Relaxed crystal structures

GaAlN2 (Pmc21), relaxed in r2SCANh:
{"group": "Pmc2_1", "cell": {"a": 3.139, "b": 5.426, "c": 5.078}, "sites": [["Ga", "2a", 0, 0.1683, 0], ["Al", "2b", 0.5, 0.3342, 0.4995], ["N", "2a", 0, 0.1733, 0.3851], ["N", "2b", 0.5, 0.3402, 0.8716]]}

Li2MnGaN4 (I-4), relaxed in r2SCANh:
{"group": "I-4", "cell": {"a": 4.569, "c": 8.32}, "sites": [["Mn", "2a", 0, 0, 0], ["Li", "2b", 0, 0, 0.5], ["Ga", "2c", 0, 0.5, 0.25], ["Li", "2d", 0, 0.5, 0.75], ["N", "8g", 0.1982, 0.2268, 0.1143]]}

LiGaGeSiN4 (Pc), relaxed in r2SCANh:
{"group": "Pn", "cell": {"a": 6.293, "b": 5.266, "c": 5.005, "beta": 89.98}, "sites": [["Si", "2a", 0.125, 0.823, 0], ["Ge", "2a", 0.3737, 0.3273, 0.001], ["Li", "2a", 0.625, 0.8385, -0.0088], ["Ga", "2a", 0.8766, 0.3298, -0.0001], ["N", "2a", 0.1171, 0.7984, 0.3462], ["N", "2a", 0.402, 0.3246, 0.3694], ["N", "2a", 0.6333, 0.8594, 0.4062], ["N", "2a", 0.8475, 0.3395, 0.3859]]}

LiGaGeSiN4 (I-4), relaxed in r2SCANh:
{"group": "I-4", "cell": {"a": 4.446, "c": 8.32}, "sites": [["Si", "2a", 0, 0, 0], ["Li", "2b", 0, 0, 0.5], ["Ge", "2c", 0, 0.5, 0.25], ["Ga", "2d", 0, 0.5, 0.75], ["N", "8g", 0.2147, 0.2319, 0.1229]]}

Be4Ga2Ge3SiN10 (C2), relaxed in r2SCANh:
{"group": "C2", "cell": {"a": 4.213, "b": 21.196, "c": 4.201, "beta": 89.97}, "sites": [["Ga", "2a", 0, 0.0002, 0], ["Ga", "2b", 0, 0.5, 0.5], ["Be", "2a", 0, 0.6054, 0], ["Ge", "2b", 0, 0.1057, 0.5], ["Be", "2a", 0, 0.2042, 0], ["Ge", "2b", 0, 0.7039, 0.5], ["Be", "2b", 0, 0.3027, 0.5], ["Ge", "2a", 0, 0.8026, 0], ["Be", "2b", 0, 0.8979, 0.5], ["Si", "2a", 0, 0.398, 0], ["N", "4c", 0.2574, 0.0567, 0.2432], ["N", "4c", 0.25, 0.1548, 0.7664], ["N", "4c", 0.2356, 0.2534, 0.2516], ["N", "4c", 0.2392, 0.3521, 0.7463], ["N", "4c", 0.2462, 0.4434, 0.2456]]}

Be4Ga2Ge3SiN10 (P21), relaxed in r2SCANh:
{"group": "P2_1", "cell": {"a": 5.957, "b": 4.86, "c": 13.055, "beta": 96.67}, "sites": [["Ga", "2a", 0.0163, 0.0007, 0.0697], ["Ga", "2a", 0.5179, 0, 0.0692], ["Be", "2a", 0.32, -0.003, 0.2758], ["Ge", "2a", 0.814, -0.0038, 0.2739], ["Be", "2a", 0.1198, -0.0088, 0.4684], ["Si", "2a", 0.612, -0.0118, 0.4673], ["Be", "2a", 0.4169, -0.0088, 0.6608], ["Ge", "2a", 0.9134, -0.0031, 0.6593], ["Be", "2a", 0.2156, 0.004, 0.8593], ["Ge", "2a", 0.7108, 0.0022, 0.8563], ["N", "2a", 0.0127, 0.3949, 0.0744], ["N", "2a", 0.5272, 0.3933, 0.0741], ["N", "2a", 0.3263, 0.3635, 0.2757], ["N", "2a", 0.8109, 0.3805, 0.2722], ["N", "2a", 0.124, 0.3669, 0.4744], ["N", "2a", 0.6107, 0.3555, 0.4695], ["N", "2a", 0.4223, 0.3652, 0.6587], ["N", "2a", 0.9086, 0.3813, 0.6598], ["N", "2a", 0.2151, 0.3578, 0.8574], ["N", "2a", 0.7123, 0.3799, 0.8523]]}

Be4Ga2Ge3SiN10 (P2), relaxed in r2SCANh:
{"group": "P2", "cell": {"a": 4.222, "b": 21.157, "c": 4.208, "beta": 89.89}, "sites": [["Ga", "1a", 0, 0.0002, 0], ["Ga", "1d", 0.5, 0, 0.5], ["Be", "1c", 0.5, 0.1054, 0], ["Ge", "1b", 0, 0.1057, 0.5], ["Be", "1a", 0, 0.2045, 0], ["Ge", "1d", 0.5, 0.2038, 0.5], ["Be", "1b", 0, 0.3027, 0.5], ["Ge", "1c", 0.5, 0.303, 0], ["Ga", "1d", 0.5, 0.4067, 0.5], ["Si", "1a", 0, 0.4056, 0], ["Be", "1c", 0.5, 0.5094, 0], ["Ga", "1b", 0, 0.5089, 0.5], ["Be", "1a", 0, 0.6048, 0], ["Ge", "1d", 0.5, 0.6055, 0.5], ["Be", "1c", 0.5, 0.7038, 0], ["Ge", "1b", 0, 0.7039, 0.5], ["Be", "1d", 0.5, 0.8026, 0.5], ["Ge", "1a", 0, 0.8025, 0], ["Be", "1b", 0, 0.8977, 0.5], ["Si", "1c", 0.5, 0.898, 0], ["N", "2e", 0.2579, 0.0575, 0.243], ["N", "2e", 0.2486, 0.1558, 0.7665], ["N", "2e", 0.2378, 0.2546, 0.2541], ["N", "2e", 0.2254, 0.3527, 0.7574], ["N", "2e", 0.2441, 0.4529, 0.2203], ["N", "2e", 0.7395, 0.5564, 0.2291], ["N", "2e", 0.7513, 0.6554, 0.7648], ["N", "2e", 0.7354, 0.7542, 0.2524], ["N", "2e", 0.7403, 0.853, 0.7468], ["N", "2e", 0.7456, 0.9443, 0.2452]]}

Be4Ga2Ge3SiN10 (C2), relaxed in r2SCANh:
{"group": "C2", "cell": {"a": 4.218, "b": 63.523, "c": 4.206, "beta": 89.91}, "sites": [["Ga", "2a", 0, 0, 0], ["Ga", "2b", 0, 0.4999, 0.5], ["Be", "2a", 0, 0.5351, 0], ["Ge", "2b", 0, 0.0352, 0.5], ["Be", "2a", 0, 0.0681, 0], ["Ge", "2b", 0, 0.5679, 0.5], ["Be", "2b", 0, 0.1008, 0.5], ["Ge", "2a", 0, 0.6009, 0], ["Ga", "2b", 0, 0.6355, 0.5], ["Si", "2a", 0, 0.1351, 0], ["Be", "2a", 0, 0.6698, 0], ["Ga", "2b", 0, 0.1696, 0.5], ["Be", "2a", 0, 0.2015, 0], ["Ge", "2b", 0, 0.7018, 0.5], ["Be", "2a", 0, 0.7345, 0], ["Ge", "2b", 0, 0.2346, 0.5], ["Be", "2b", 0, 0.7674, 0.5], ["Ge", "2a", 0, 0.2674, 0], ["Be", "2b", 0, 0.2992, 0.5], ["Si", "2a", 0, 0.7992, 0], ["Ga", "2a", 0, 0.3333, 0], ["Ga", "2b", 0, 0.8332, 0.5], ["Be", "2a", 0, 0.8684, 0], ["Ge", "2b", 0, 0.3685, 0.5], ["Be", "2a", 0, 0.4013, 0], ["Ge", "2b", 0, 0.9012, 0.5], ["Be", "2b", 0, 0.4341, 0.5], ["Ge", "2a", 0, 0.9341, 0], ["Be", "2b", 0, 0.9659, 0.5], ["Si", "2a", 0, 0.4659, 0], ["N", "4c", 0.2577, 0.019, 0.2431], ["N", "4c", 0.2489, 0.0518, 0.7665], ["N", "4c", 0.2377, 0.0847, 0.2537], ["N", "4c", 0.2253, 0.1174, 0.7572], ["N", "4c", 0.2439, 0.1508, 0.2205], ["N", "4c", 0.7391, 0.1853, 0.2291], ["N", "4c", 0.7517, 0.2183, 0.7648], ["N", "4c", 0.7353, 0.2512, 0.2521], ["N", "4c", 0.74, 0.2841, 0.7466], ["N", "4c", 0.7457, 0.3146, 0.2454], ["N", "4c", 0.2576, 0.3523, 0.243], ["N", "4c", 0.2493, 0.385, 0.7663], ["N", "4c", 0.2358, 0.4179, 0.2524], ["N", "4c", 0.2398, 0.4508, 0.7467], ["N", "4c", 0.2458, 0.4813, 0.2454]]}
